Relaxed structures: amorphous SiO2/HfO2 with an oxide layer of 50% Nd and 50% Rb

Each slab has the added oxide between SiO2 below and HfO2 above. Learned potentials melted, quenched and relaxed it. DFT then relaxed only its middle, for up to 12 steps.

A slab (Hf24Nd4O104Rb4Si24), relaxed in r2SCAN:
160
Lattice="10.5 0 0 0 10.5 0 0 0 29" pbc="T T F"
O 8.751 1.072 5.006
O 0.899 1.515 5.123
O 9.747 3.645 5.214
O 7.981 8.925 5.284
O 6.188 0.344 5.484
O 3.649 1.097 5.538
O 9.071 6.394 5.49
Si 9.928 2.061 5.594
Si 7.746 10.481 5.723
O 7.373 4.471 5.862
Si 8.949 4.845 5.995
Si 2.13 1.106 6.121
Si 8.864 7.868 6.165
O 10.311 8.581 6.244
Si 5.07 1.144 6.336
O 5.533 2.681 6.502
O 1.906 10.106 6.698
Si 6.373 3.944 7.013
O 9.815 1.931 7.223
O 8.029 0.079 7.329
O 2.064 2.247 7.255
O 5.334 5.141 7.354
Si 0.784 9.171 7.381
O 9.45 4.824 7.552
O 8.181 7.773 7.65
O 4.922 0.519 7.836
O 1.421 7.861 8.067
Si 9.256 0.728 8.162
O 7.304 3.575 8.307
O 10.433 10.126 8.393
O 3.167 4.187 8.503
Si 4.35 5.271 8.622
Si 2.384 2.801 8.718
O 3.718 6.763 8.702
Si 8.475 4.566 8.826
Si 7.805 7.528 9.201
Si 4.687 0.886 9.367
O 7.804 5.922 9.382
O 3.273 1.68 9.531
Si 2.375 7.496 9.524
O 8.766 1.202 9.605
O 1.052 2.982 9.584
O 6.384 8.044 9.815
O 5.855 1.806 9.983
O 5.188 5.014 9.989
O 9.231 3.993 10.127
O 9.038 8.079 10.098
O 4.755 10.05 10.22
O 1.737 6.154 10.282
O 1.257 8.686 10.384
O 3.594 7.958 10.691
Si 5.104 8.549 10.748
Si 0.08 3.394 10.779
Si 10.274 8.668 10.98
Si 9.034 1.033 11.187
Si 4.925 4.701 11.549
O 9.718 10.122 11.53
Si 6.105 1.927 11.575
O 10.16 2.106 11.668
O 3.308 4.438 11.693
Si 1.996 5.411 11.687
O 0.704 4.417 11.841
O 7.652 1.415 11.948
O 6.034 3.529 11.88
Rb 8.277 5.905 12.214
O 10.292 7.796 12.348
O 5.562 8.628 12.3
Rb 2.832 10.247 12.292
O 5.16 1.245 12.638
O 5.32 5.767 12.649
O 1.943 6.377 12.993
Si 0.698 7.272 13.61
Si 5.7 8.543 13.963
O 6.613 7.253 14.37
O 1.317 8.567 14.396
Hf 5.926 5.264 14.522
O 10.167 6.417 14.471
O 4.19 8.304 14.612
O 6.33 9.892 14.561
Rb 0.63 1.015 14.677
Nd 6.33 1.689 14.656
O 7.595 4.27 14.68
O 4.784 3.587 14.764
O 1.042 3.527 15.293
O 8.57 1.355 15.591
Rb 8.703 8.65 15.622
Nd 9.682 4.593 15.696
Hf 2.726 8.577 15.866
Nd 2.965 4.252 16.026
O 3.326 0.036 16.168
O 5.001 5.837 16.227
O 2.205 6.516 16.317
O 6.176 1.418 17.131
O 1.024 8.685 17.317
Hf 8.265 1.424 17.449
O 9.737 6.46 17.422
Hf 4.256 0.833 17.676
O 3.511 2.697 17.772
O 8.361 3.424 17.788
O 3.773 8.153 17.759
Hf 5.094 6.569 17.985
Hf 1.257 6.737 17.993
O 6.897 7.752 17.978
O 10.349 1.55 18.102
O 0.895 4.629 18.218
O 8.359 10.137 18.494
O 6.532 5.238 18.62
O 3.526 5.44 18.683
Hf 8.306 6.333 18.72
O 2.676 0.061 18.931
Nd 0.296 9.988 19.084
O 5.277 10.158 19.102
Hf 10.37 3.244 19.222
Hf 3.421 3.646 19.5
Hf 6.966 9.101 19.473
Hf 7.189 3.619 19.596
Hf 3.564 8.947 19.606
O 1.812 7.795 19.813
O 5.243 2.864 19.92
O 8.85 4.77 19.876
O 8.678 7.822 19.939
O 8.588 2.182 19.956
O 1.709 2.683 19.99
O 5.253 7.7 19.965
O 3.496 0.726 21.554
O 7 0.725 21.554
O 10.495 0.731 21.556
O 0.003 5.982 21.561
O 3.495 5.974 21.558
O 6.996 5.976 21.556
O 10.498 3.259 21.747
O -0.001 8.507 21.75
O 3.497 3.252 21.751
O 6.999 3.252 21.75
O 3.498 8.501 21.753
O 6.999 8.502 21.751
Hf 1.746 2.141 22.036
Hf 5.247 2.139 22.038
Hf 8.75 2.139 22.04
Hf 1.748 7.389 22.045
Hf 5.248 7.388 22.041
Hf 8.75 7.39 22.04
Hf 3.497 4.723 23.142
Hf 6.999 4.723 23.14
Hf 10.499 4.725 23.142
Hf 3.499 9.975 23.138
Hf 7 9.975 23.139
Hf 10.499 9.977 23.14
O 1.746 0.769 23.509
O 5.248 0.767 23.511
O 8.746 0.768 23.515
O 1.748 6.018 23.521
O 5.246 6.016 23.514
O 8.745 6.017 23.512
O 1.746 3.575 23.566
O 5.248 3.575 23.564
O 8.75 3.576 23.567
O 1.748 8.829 23.569
O 5.249 8.826 23.565
O 8.75 8.826 23.567

A slab (Hf24Nd4O104Rb4Si24), relaxed in r2SCAN:
160
Lattice="10.5 0 0 0 10.5 0 0 0 30" pbc="T T F"
O 8.5 3.417 5.136
O 6.526 1.433 5.654
Si 7.221 2.867 6.055
O 3.839 0.305 6.223
O 5.876 3.805 6.268
Si 9.366 3.855 6.525
Si 5.399 0.698 6.62
O 0.466 3.497 6.745
O 9.153 5.465 6.677
O 6.089 9.77 6.888
O 1.533 9.385 7.075
Si 2.679 0.043 7.371
O 8.234 2.994 7.407
O 3.312 3.668 7.368
O 7.688 7.738 7.466
O 1.906 1.447 7.603
Si 4.943 3.433 7.579
Si 1.785 3.06 7.67
O 5.182 1.82 7.81
Si 8.811 6.591 7.798
O 10.291 7.312 7.99
Si 6.584 8.789 8.055
Si 1.046 8.331 8.254
O 2.461 7.602 8.697
O 5.242 8.067 8.678
O 3.459 9.999 8.717
O 5.672 4.279 8.758
O 8.081 5.749 8.996
O 7.314 9.8 9.104
O 1.367 3.552 9.166
Si 3.756 8.474 9.249
O 0.505 9.265 9.467
Si 6.913 4.826 9.649
O 7.566 3.592 10.425
Si 7.698 10.066 10.633
Si 0.953 3.472 10.748
O 6.227 5.826 10.713
O 8.154 1.074 10.77
O 3.787 8.326 10.829
O 10.014 2.777 10.869
O 8.886 9.009 10.968
Si 10.489 9.183 10.98
Si 8.467 2.564 11.278
O 0.822 4.893 11.57
O 2.011 2.609 11.666
O 0.579 7.856 11.701
O 6.536 9.709 11.681
O 0.35 10.439 11.925
O 4.848 4.146 12.21
Si 5.759 5.501 12.216
Si 4.107 8.078 12.379
O 5.348 1.414 12.498
O 5.211 6.954 12.692
O 8.098 2.685 12.837
Si 5.812 10.416 12.972
Si 0.302 4.928 13.145
O 2.828 7.426 13.084
O 4.429 9.498 13.051
Si 5.043 2.848 13.212
O 6.96 5.269 13.23
Si 1.269 7.695 13.157
Si 2.046 2.55 13.296
O 9.261 4.739 13.315
Rb 8.213 7.634 13.315
Si 0.336 10.489 13.58
O 0.633 6.382 13.842
O 1.418 1.181 13.903
O 3.553 2.648 13.884
O 1.181 3.78 13.927
Si 7.758 3.96 13.891
O 1.02 9.034 14.031
O 9.471 0.103 14.329
O 6.165 3.181 14.292
O 6.554 10.248 14.351
Rb 3.642 0.177 15.417
O 8.123 4.177 15.471
O 8.093 7.475 16.157
Nd 8.08 9.845 16.157
Rb 0.829 7.517 16.781
Rb 5.487 2.682 16.945
Hf 8.106 5.644 16.895
O 3.244 8.656 17.029
Nd 0.285 2.464 17.221
O 2.136 1.479 17.367
Nd 5.175 7.816 17.395
O 6.229 9.942 17.404
O 9.783 0.377 17.475
O 9.881 4.906 17.511
O 6.213 5.419 17.468
Nd 2.845 10.264 18.797
O 4.769 1.135 19.135
O 8.127 6.28 19.072
O 1.074 3.662 19.23
O 4.379 6.368 19.211
O 8.029 8.961 19.224
O 0.808 9.093 19.221
O 7.926 1.053 19.295
O 7.968 3.794 19.279
O 1.128 6.269 19.297
O 4.757 8.936 19.332
O 4.495 3.859 19.356
Hf 9.595 10.23 19.419
Hf 6.248 5.079 19.554
Hf 9.832 5.104 19.582
Hf 6.288 10.367 19.565
Hf 2.798 5.148 19.767
O 10.047 1.347 20.533
O 2.676 1.36 20.671
Hf 4.526 2.357 20.757
Hf 7.98 2.454 20.786
Hf 8.045 7.685 20.808
Hf 1.045 7.795 20.808
Hf 1.113 2.507 20.916
O 6.294 6.559 20.922
Hf 4.484 7.72 20.888
O 9.788 6.591 21.004
O 6.264 1.308 21.141
O 6.3 3.82 21.245
O 2.78 6.515 21.196
O 2.779 9.018 21.212
O 9.775 3.828 21.259
O 2.77 3.858 21.324
O 6.345 9.083 21.293
O 9.726 9.11 21.277
O 1.036 2.689 22.948
O 4.533 2.681 22.95
O 1.034 7.938 22.949
O 4.535 7.933 22.941
O 8.035 7.936 22.945
O 8.03 2.685 22.953
O 1.033 5.215 23.146
O 4.534 5.207 23.137
O 8.036 5.211 23.14
O 1.036 10.465 23.135
O 4.536 10.46 23.143
O 8.037 10.464 23.138
Hf 2.781 4.096 23.432
Hf 6.284 4.092 23.431
Hf 9.785 4.099 23.433
Hf 2.785 9.347 23.427
Hf 6.286 9.346 23.427
Hf 9.786 9.347 23.428
Hf 1.036 1.432 24.53
Hf 4.535 1.43 24.534
Hf 8.036 1.43 24.533
Hf 1.035 6.685 24.534
Hf 4.536 6.68 24.525
Hf 8.036 6.683 24.528
O 2.781 2.724 24.906
O 6.281 2.725 24.91
O 9.787 2.724 24.904
O 2.787 7.975 24.9
O 6.284 7.975 24.899
O 9.784 7.977 24.901
O 2.784 0.281 24.956
O 6.288 0.283 24.955
O 9.786 0.282 24.956
O 2.787 5.534 24.957
O 6.285 5.534 24.951
O 9.783 5.535 24.962

A slab (Hf24Nd4O104Rb4Si24), relaxed in r2SCAN:
160
Lattice="10.5 0 0 0 10.5 0 0 0 29" pbc="T T F"
O 1.021 2.878 5.213
O 8.848 3.365 5.192
O 9.662 0.844 5.343
O 8.934 8.699 5.34
O 3.728 3.622 5.378
O 1.872 5.429 5.399
O 8.555 5.945 5.422
O 5.6 1.878 5.681
Si 10.038 2.383 5.732
O 6.349 4.383 5.674
Si 2.183 3.877 5.808
Si 7.954 4.515 5.939
O 3.03 7.819 6.027
Si 5.149 3.364 6.126
Si 9.135 7.288 6.141
Si 8.817 10.15 6.075
O 4.617 9.996 6.195
O 7.244 10.468 6.191
O 0.26 7.228 6.319
Si 1.817 6.752 6.354
Si 5.798 0.552 6.571
Si 4.233 8.568 6.861
O 5.679 7.827 7.056
O 10.024 2.492 7.36
O 2.139 3.711 7.429
O 8.223 7.359 7.5
O 8.171 4.303 7.554
O 9.385 9.998 7.576
O 4.959 3.397 7.754
O 2.187 6.271 7.866
O 5.723 0.973 8.153
Si 6.803 7.678 8.225
Si 9.48 3.697 8.302
O 2.692 0.779 8.42
O 0.044 4.913 8.405
O 3.749 8.803 8.375
O 1.15 9.013 8.373
Si 1.66 4.864 8.461
Si 5.221 2.345 8.919
Si 10.202 9.527 8.857
Si 2.557 9.82 8.89
O 7.036 8.934 9.316
O 7.071 6.61 9.477
O 9.495 8.234 9.739
O 6.54 2.663 9.83
O 9.011 3.499 9.836
O 2.282 4.58 9.911
O 10.241 0.145 10.024
O 4.053 2.493 10.046
Si 7.965 7.824 10.206
O 2.701 9.548 10.54
Si 7.655 3.379 10.723
Si 3.331 3.722 10.859
Rb 5.53 10.486 11.045
O 4.497 4.79 11.277
Rb 0.91 6.55 11.374
O 7.09 4.676 11.541
Si 10.134 10.365 11.608
O 7.902 7.541 11.789
O 8.113 2.387 11.903
Si 2.407 9.524 12.123
O 8.657 9.879 12.052
O 2.53 3.306 12.156
O 0.744 9.355 12.249
O 10.488 1.292 12.276
Si 5.664 4.742 12.406
O 2.941 8.142 12.787
O 2.936 0.298 12.942
Si 9.289 2.176 12.974
Si 8.08 8.656 13.032
O 5.603 3.488 13.433
O 5.541 6.013 13.445
O 6.614 8.96 13.634
O 10.138 3.309 13.688
Nd 1.866 2.139 13.895
O 8.488 1.173 13.987
O 9.262 8.126 14.011
Rb 8.526 5.406 14.112
Nd 4.49 7.972 14.342
Rb 5.706 1.018 14.699
O 0.268 0.727 15.194
Si 9.178 1.001 15.442
Nd 5.115 4.607 15.412
Nd 0.444 8.928 15.397
O 3.314 2.9 15.68
O 3.59 6.285 15.722
O 2.959 9.466 15.677
O 8.691 10.047 16.03
O 8.487 2.268 16.187
O 7.056 5.616 16.541
O 1.695 7.916 17.381
O 1.743 4.533 17.507
O 9.65 7.897 17.526
O 4.495 0.94 17.595
O 1.97 1.005 17.598
Hf 2.962 2.805 17.636
Hf 3.123 9.759 17.597
O 4.339 4.507 17.699
Hf 2.971 6.275 17.666
O 4.309 7.984 17.756
O 9.83 0.933 17.919
O 9.321 4.485 17.907
Hf 8.215 6.308 17.942
Hf 8.566 9.697 18.009
Hf 8.508 2.567 18.13
O 7.159 8.278 18.227
O 7.339 0.656 18.596
O 6.674 3.034 18.756
Hf 5.536 1.129 19.243
Hf 0.465 4.529 19.197
Hf 0.529 7.919 19.188
Hf 0.743 0.963 19.287
O 1.627 2.806 19.341
Hf 5.484 4.521 19.333
O 6.803 6.044 19.347
Hf 5.54 7.856 19.297
O 1.759 9.633 19.29
O 1.64 6.238 19.367
O 4.314 2.742 19.732
O 4.271 6.238 19.706
O 9.612 6.309 19.709
O 9.663 9.588 19.727
O 4.708 9.753 19.7
O 9.653 2.716 19.794
O 0.308 0.978 21.388
O 5.561 0.981 21.408
O 0.309 4.473 21.392
O 5.559 4.48 21.407
O 0.309 7.979 21.39
O 5.562 7.975 21.406
O 3.033 0.977 21.595
O 8.28 0.974 21.591
O 3.035 4.474 21.597
O 8.28 4.476 21.585
O 3.036 7.979 21.596
O 8.281 7.974 21.582
Hf 4.151 2.725 21.893
Hf 9.398 2.726 21.87
Hf 4.152 6.227 21.89
Hf 9.399 6.225 21.87
Hf 4.15 9.728 21.889
Hf 9.398 9.725 21.869
Hf 1.557 0.975 22.978
Hf 6.816 0.973 22.989
Hf 1.561 4.472 22.98
Hf 6.817 4.475 22.986
Hf 1.56 7.976 22.977
Hf 6.818 7.972 22.985
O 0.266 2.724 23.345
O 0.267 6.226 23.344
O 0.265 9.731 23.343
O 2.708 2.723 23.414
O 5.522 2.729 23.366
O 7.965 2.726 23.403
O 2.707 6.225 23.407
O 5.521 6.226 23.366
O 7.965 6.225 23.401
O 2.706 9.726 23.41
O 5.521 9.728 23.361
O 7.964 9.719 23.403

A slab (Hf24Nd4O104Rb4Si24), relaxed in r2SCAN:
160
Lattice="10.5 0 0 0 10.5 0 0 0 30" pbc="T T F"
O 0.058 4.29 5.394
O 0.013 8.662 5.386
O 9.067 2.102 5.503
O 8.322 10.027 5.465
O 1.52 6.485 5.637
O 8.272 7.332 5.66
O 2.578 8.879 5.726
O 6.614 1.457 5.784
O 2.605 4.09 5.759
O 8.034 4.657 5.856
Si 9.034 8.709 6.036
Si 8.101 0.973 6.139
Si 9.26 3.594 6.063
Si 1.323 4.971 6.134
Si 1.286 8.006 6.114
O 4.821 10.1 6.149
O 4.25 2.17 6.243
O 4.728 7.453 6.28
Si 5.319 1.043 6.639
O 4.949 4.838 6.582
Si 3.943 8.838 6.576
Si 3.852 3.66 6.672
Si 8.076 6.075 6.663
Si 5.199 6.271 7.286
O 6.773 6.34 7.547
O 9.481 3.463 7.68
O 9.29 6.03 7.745
O 1.049 8.034 7.727
O 9.126 8.83 7.66
O 8.233 0.871 7.762
O 1.112 4.947 7.762
O 5.707 0.946 8.23
O 3.523 3.583 8.232
O 3.565 8.89 8.155
Si 10.117 4.784 8.384
O 4.507 6.543 8.734
Si 10.39 8.672 8.663
Si 7.152 0.854 8.981
O 1.491 1.993 9.008
O 0.247 10.157 9.244
Si 3.787 7.864 9.359
Si 2.812 2.83 9.459
O 7.454 2.346 9.661
O 9.649 4.435 9.887
O 10.363 7.636 9.941
Si 0.571 1.068 9.981
O 2.413 7.612 10.087
O 7.231 10.205 10.127
O 3.75 1.7 10.201
Rb 7.397 6.446 10.411
O 4.823 8.482 10.421
O 9.788 1.857 10.494
Si 8.695 3.084 10.503
O 2.428 3.908 10.62
Si 1.109 7.727 11.051
O 1.498 0.9 11.317
Si 3.075 1.138 11.582
O 8.107 3.765 11.784
Si 7.516 9.769 11.751
O 8.481 8.502 11.922
Si 4.602 8.933 11.963
O 0.977 8.973 11.987
O 1.415 6.488 12.086
O 3.759 10.311 12.14
Si 2.494 3.852 12.254
O 6.073 9.299 12.464
O 8.124 0.47 12.611
O 3.223 2.388 12.633
O 3.86 7.722 12.74
O 3.407 5.09 12.794
O 1.075 3.745 13.009
Si 2.732 6.563 13.117
Rb 6.215 2.482 13.216
Rb 9.437 5.634 13.185
Nd 9.98 9.783 13.426
O 2.301 6.804 14.618
O 0.904 0.685 14.732
Hf 1.218 2.622 14.701
O 2.879 3.222 15.43
O 10.087 8.652 15.429
O 5.279 1.718 15.744
Rb 3.978 9.479 15.827
O 9.382 6.037 15.949
O 10.42 3.078 16.006
O 8.102 10.402 16.306
O 7.804 3.072 16.425
Nd 0.961 7.096 16.407
Hf 6.944 1.406 16.816
Nd 10.434 10.482 16.851
Hf 3.925 2.691 16.995
Hf 9.232 4.392 17.017
Nd 7.958 7.861 17.053
O 5.85 8.557 17.731
O 2.39 1.696 17.821
O 0.759 5.212 17.768
O 7.631 5.48 17.844
O 1.765 8.944 17.761
O 4.015 4.296 18.131
O 5.269 1.534 18.191
O 9.618 8.72 18.297
O 7.759 1.337 18.815
O 0.111 1.204 18.897
O 9.413 3.807 19.147
Si 1.682 1.565 19.274
O 3.712 7.514 19.513
O 7.58 7.655 19.612
Hf 5.623 8.179 19.609
Hf 0.648 5.061 19.682
O 9.518 6.219 19.719
Hf 2.167 8.767 19.727
Hf 7.718 5.394 19.786
Hf 6.02 1.56 19.94
Hf 9.153 2.007 20.027
Hf 4.124 4.934 20
O 5.795 6.023 20.016
O 1.494 2.968 20.134
O 2.426 0.423 20.151
Hf 9.527 8.187 20.201
O 0.991 7.175 20.405
O 5.843 10.129 20.415
O 4.831 3.076 20.534
O 7.353 3.338 20.641
O 0.38 9.622 20.666
O 2.333 5.219 20.874
O 8.025 0.946 21.499
O 10.483 1.563 21.709
O 3.018 8.982 21.788
O 10.417 4.651 21.855
O 8.146 5.726 21.967
O 8.318 8.557 22.023
O 4.729 4.941 22.083
O 5.633 8.315 22.165
Hf 1.237 3.11 22.329
Hf 6.221 3.422 22.35
Hf 6.663 10.161 22.432
Hf 1.522 10.264 22.364
O 5.526 1.5 22.505
Hf 1.129 6.371 22.586
O 0.671 8.34 22.701
O 2.549 1.66 22.856
Hf 6.8 6.844 23.112
Hf 9.22 1.345 23.275
O 2.165 4.566 23.335
O 7.854 2.841 23.396
Hf 9.009 4.653 23.492
Hf 4.008 8.48 23.567
Hf 9.393 8.624 23.733
O 6.731 4.916 23.798
O 2.712 6.894 23.793
Hf 4.135 1.251 23.938
O 10.317 3.034 23.917
Hf 4.019 5.154 23.898
O 8.043 10.302 23.94
O 0.041 10.396 23.885
O 10.092 6.313 23.978
O 2.814 10.043 24.097
O 5.327 10.061 24.058
O 5.097 6.866 24.331
O 4.466 3.201 24.412
O 7.859 7.602 24.505

A slab (Hf24Nd4O104Rb4Si24), relaxed in r2SCAN:
160
Lattice="10.5 0 0 0 10.5 0 0 0 29" pbc="T T F"
O 4.976 3.59 5.054
O 7.311 4.863 5.106
O 5.118 6.359 5.114
O 6.064 8.851 5.166
O 5.819 0.955 5.255
O 8.28 0.032 5.387
O 0.345 1.408 5.433
O 8.697 2.614 5.36
O 3.318 1.573 5.532
Si 5.746 4.946 5.571
Si 4.845 2.131 5.806
Si 5.002 7.804 5.844
O 3.46 8.271 5.769
Si 6.719 10.214 5.791
Si 9.296 1.217 5.936
Si 8.514 4.124 5.918
O 9.864 5.05 5.864
Si 1.825 1.175 6.11
O 1.703 10.051 6.116
O 1.164 7.209 6.321
Si 2.095 8.552 6.596
Si 0.31 5.913 6.895
O 5.679 4.941 7.203
O 5.481 2.404 7.316
O 1.847 2.175 7.398
O 7.958 3.794 7.415
O 5.318 7.782 7.444
O 6.62 9.999 7.428
O 9.252 0.925 7.566
O 1.253 4.799 7.628
Si 6.4 3.652 7.887
O 9.771 6.56 7.921
O 2.117 8.838 8.195
Si 1.799 3.466 8.377
Si 5.643 9.071 8.377
O 8.858 8.914 8.595
O 4.357 10.012 8.695
Si 9.292 10.475 8.867
O 3.159 3.686 9.207
Si 9.408 7.504 9.168
O 6.681 3.256 9.43
O 0.615 3.223 9.55
O 0.329 10.28 9.505
Si 1.304 8.924 9.567
O 8.295 0.835 9.808
O 0.333 7.695 9.9
O 6.112 8.998 9.935
Si 7.176 1.92 10.253
O 8.357 7.081 10.277
Si 5.041 10.235 10.263
O 5.754 1.151 10.437
O 4.365 5.39 10.735
O 2.373 8.832 10.739
Si 3.228 4.237 10.774
Si 0.324 4.086 10.935
O 9.443 4.945 10.956
O 1.743 4.898 11.109
O 6.753 5.829 11.648
Si 8.387 6.09 11.572
O 4.225 10.102 11.648
Rb 1.717 1.006 11.661
O 7.595 2.467 11.683
O 3.623 3.084 11.816
Si 5.168 6.124 11.95
O 4.48 7.593 12.05
Si 3.348 8.748 12.053
O 0.18 3.071 12.195
O 9.12 0.373 12.817
Nd 5.695 3.152 12.938
O 8.935 6.593 13.004
Hf 9.091 2.42 13.234
O 4.926 5.327 13.322
O 2.399 8.919 13.313
O 7.96 4.058 13.62
O 6.841 9.41 13.69
Si 8.018 10.463 13.937
O 7.34 1.463 14.312
Nd 0.359 8.583 14.443
Rb 2.13 2.765 14.827
Hf 8.446 5.51 14.864
O 9.907 2.148 15.004
O 5.253 3.262 15.156
O 8.902 9.82 15.174
O 7.002 6.729 15.293
O 10.309 6.199 15.389
Hf 6.398 8.677 15.539
O 4.562 8.004 15.619
O 1.151 10.409 15.599
Nd 4.674 5.643 15.668
O 2.393 5.244 15.769
Hf 6.825 2.511 16.147
O 5.636 0.112 16.165
O 1.636 7.747 16.172
O 7.874 4.174 16.334
Si 1.204 6.176 16.298
Hf 10.012 0.746 16.534
Nd 3.123 9.519 16.593
O 8.073 1.177 17.233
O 7.227 8.844 17.363
O 0.534 2.024 17.752
O 5.396 5.599 17.804
O 0.778 5.765 17.812
O 5.792 2.205 17.905
O 9.982 9.645 17.901
Hf 6.447 0.014 17.989
O 4.749 9.363 18.286
Rb 8.101 6.627 18.551
O 2.228 9.219 18.839
O 3.172 1.386 19.009
Hf 1.475 2.26 19.409
Rb 8.452 3.047 19.464
O 3.103 4.149 19.459
O 3.119 6.861 19.53
Hf 0.407 9.269 19.495
Hf 4.804 2.262 19.628
Hf 1.503 5.647 19.614
Hf 4.729 5.562 19.574
Hf 3.953 8.686 19.854
O 5.842 0.58 20.07
O 0.625 0.622 20.227
O 0.563 3.944 20.182
O 5.816 3.958 20.218
O 0.483 7.346 20.18
O 5.553 7.405 20.194
O 4.432 2.208 21.84
O 9.683 2.204 21.84
O 4.435 5.701 21.835
O 9.682 5.706 21.835
O 4.432 9.217 21.832
O 9.681 9.216 21.831
O 1.708 2.206 22.039
O 6.958 2.203 22.029
O 1.705 5.703 22.032
O 6.956 5.699 22.036
O 1.705 9.208 22.029
O 6.955 9.203 22.032
Hf 0.589 0.456 22.324
Hf 5.839 0.453 22.321
Hf 5.839 3.95 22.326
Hf 0.591 3.953 22.327
Hf 0.592 7.456 22.319
Hf 5.845 7.452 22.322
Hf 3.176 2.205 23.426
Hf 8.423 2.201 23.422
Hf 3.177 5.703 23.418
Hf 8.427 5.7 23.421
Hf 3.176 9.208 23.416
Hf 8.428 9.205 23.418
O 4.465 0.456 23.795
O 7.272 0.453 23.847
O 9.714 0.453 23.796
O 4.467 3.955 23.799
O 9.715 3.955 23.795
O 2.03 7.456 23.841
O 4.469 7.457 23.788
O 7.28 7.451 23.847
O 9.719 7.457 23.788
O 2.023 0.453 23.85
O 7.275 3.949 23.851
O 2.027 3.957 23.853

A slab (Hf24Nd4O104Rb4Si24), relaxed in r2SCAN:
160
Lattice="10.5 0 0 0 10.5 0 0 0 30" pbc="T T F"
O 4.485 0.013 5.073
O 4.401 7.62 5.135
O 4.502 2.638 5.619
O 2.312 8.982 5.713
Si 3.951 9.093 5.672
O 3.802 5.15 5.815
Si 5.057 1.201 6.07
O 6.688 1.162 6.235
O 2.048 3.235 6.447
Si 4.222 6.594 6.416
Si 3.596 3.694 6.463
O 0.42 6.954 6.85
Si 1.615 8.083 6.922
O 8.996 0.065 7.122
O 10.227 4.294 7.072
O 4.698 9.013 7.135
O 5.656 6.439 7.159
O 8.428 6.353 7.348
O 2.917 7.122 7.331
Si 0.862 3.185 7.547
Si 7.608 0.792 7.551
O 4.47 0.941 7.587
Si 9.959 5.845 7.589
O 0.477 1.61 7.73
O 0.916 9.347 7.723
Si 10.395 0.1 7.984
O 4.059 3.789 8.011
Si 6.963 6.134 8.051
O 6.933 4.547 8.341
Si 5.059 10.08 8.283
O 8.03 2.126 8.422
O 6.671 10.283 8.45
O 1.39 3.783 8.974
Si 7.628 3.409 9.244
O 10.311 5.836 9.186
O 6.598 6.977 9.369
Si 4.724 3.552 9.521
O 9.795 10.37 9.546
O 4.527 10.177 9.781
Si 0.109 4.394 9.899
O 6.245 2.936 9.976
O 9.057 3.758 9.963
O 3.785 2.395 10.119
O 4.907 5.012 10.253
O 2.26 0.311 10.618
Si 5.782 6.353 10.649
Si 3.78 0.866 10.747
O 4.612 7.36 11.135
Si 9.666 9.693 11.055
Rb 6.839 0.587 11.179
O 8.525 8.502 11.219
O 0.629 4.356 11.428
O 0.571 9.039 11.427
O 7.085 6.188 11.64
O 1.982 6.543 11.623
Si 1.812 9.956 11.941
O 9.27 0.399 12.135
O 4.43 0.845 12.171
O 9.804 6.397 12.226
Si 8.354 7.157 12.209
Si 3.323 7.28 12.186
Si 0.785 5.735 12.378
O 2.917 8.845 12.437
O 1.448 0.516 13.046
Rb 5.583 9.002 13.399
O 3.913 6.61 13.498
Nd 0.879 2.661 13.649
O 7.843 7.498 13.668
Si 9.145 0.277 13.835
O 1.298 5.209 13.812
O 9.602 9.296 14.142
O 7.495 0.522 14.159
Rb 6.967 3.533 14.262
O 9.6 3.931 14.295
O 9.899 1.371 14.703
Rb 2.893 10.421 15.098
O 0.048 7.259 15.307
Nd 3.293 5.575 15.407
O 2.248 2.709 15.518
Hf 8.683 8.103 15.471
Hf 10.099 5.192 15.627
Si 7.07 0.421 15.804
O 8.31 5.974 15.892
O 5.578 10.26 15.852
O 6.576 7.758 16.122
O 5.242 4.835 16.267
O 3.294 7.819 16.381
O 8.286 9.98 16.379
O 7.14 1.781 16.634
O 1.37 5.642 16.601
Hf 6.668 5.926 17.049
Hf 1.126 7.796 16.996
Si 2.373 2.435 17.119
Hf 5.109 8.712 17.108
O 3.532 1.375 17.65
O 9.942 4.252 17.562
O 9.603 7.971 17.569
O 1.477 9.644 17.551
O 2.849 3.858 17.767
O 7.308 4.131 17.756
Nd 9.252 1.359 17.904
O 1.066 1.813 17.865
Nd 5.244 3.055 18.298
O 5.18 7.016 18.346
O 6.687 9.449 18.411
Hf 1.129 4.863 18.554
O 1.687 6.801 18.716
O 4.074 9.356 18.789
O 7.599 6.467 18.983
Hf 2.325 0.154 19.068
Hf 8.461 8.523 19.135
Hf 8.51 4.48 19.292
O 9.399 10.215 19.605
O 6.369 1.583 19.653
Hf 3.265 7.642 19.651
O 9.382 2.763 19.881
O 10.114 5.576 19.895
O 3.977 5.636 20.016
Hf 5.811 10.266 20.088
O 1.621 3.877 20.211
Hf 5.901 6.243 20.241
O 6.642 4.336 20.27
O 1.817 8.932 20.254
O 4.29 2.992 20.5
O 1.358 1.024 20.609
O 3.951 0.333 20.701
O 6.852 8.54 20.717
O 9.429 7.945 20.929
Hf 0.367 2.71 21.355
O 4.176 7.821 21.408
Hf 3.173 4.371 21.539
Hf 5.858 2.656 21.704
Hf 0.026 9.742 21.677
Hf 0.064 6.282 21.843
O 6.642 0.65 21.969
O 6.672 6.33 22.02
O 2.097 6.02 22.114
Hf 3.001 0.929 22.349
O 10.191 4.354 22.395
Hf 7.863 7.972 22.43
O 10.149 1.186 22.492
O 2.248 2.857 22.521
O 4.882 4.481 22.623
O 7.67 3.061 22.687
O 1.715 9.984 22.653
O 0.629 7.895 22.901
Hf 2.72 8.053 22.904
O 8.805 9.652 23.048
O 8.926 6.394 23.137
O 4.717 1.672 23.173
Hf 8.439 1.31 23.607
Hf 5.524 6.194 23.646
O 3.837 9.786 23.605
Hf 5.756 10.237 23.586
Hf 8.563 4.437 23.822
O 6.322 8.265 23.757
O 3.77 6.926 24.148
O 6.909 5.196 24.62
O 9.161 2.781 24.726
O 6.997 0.618 24.777
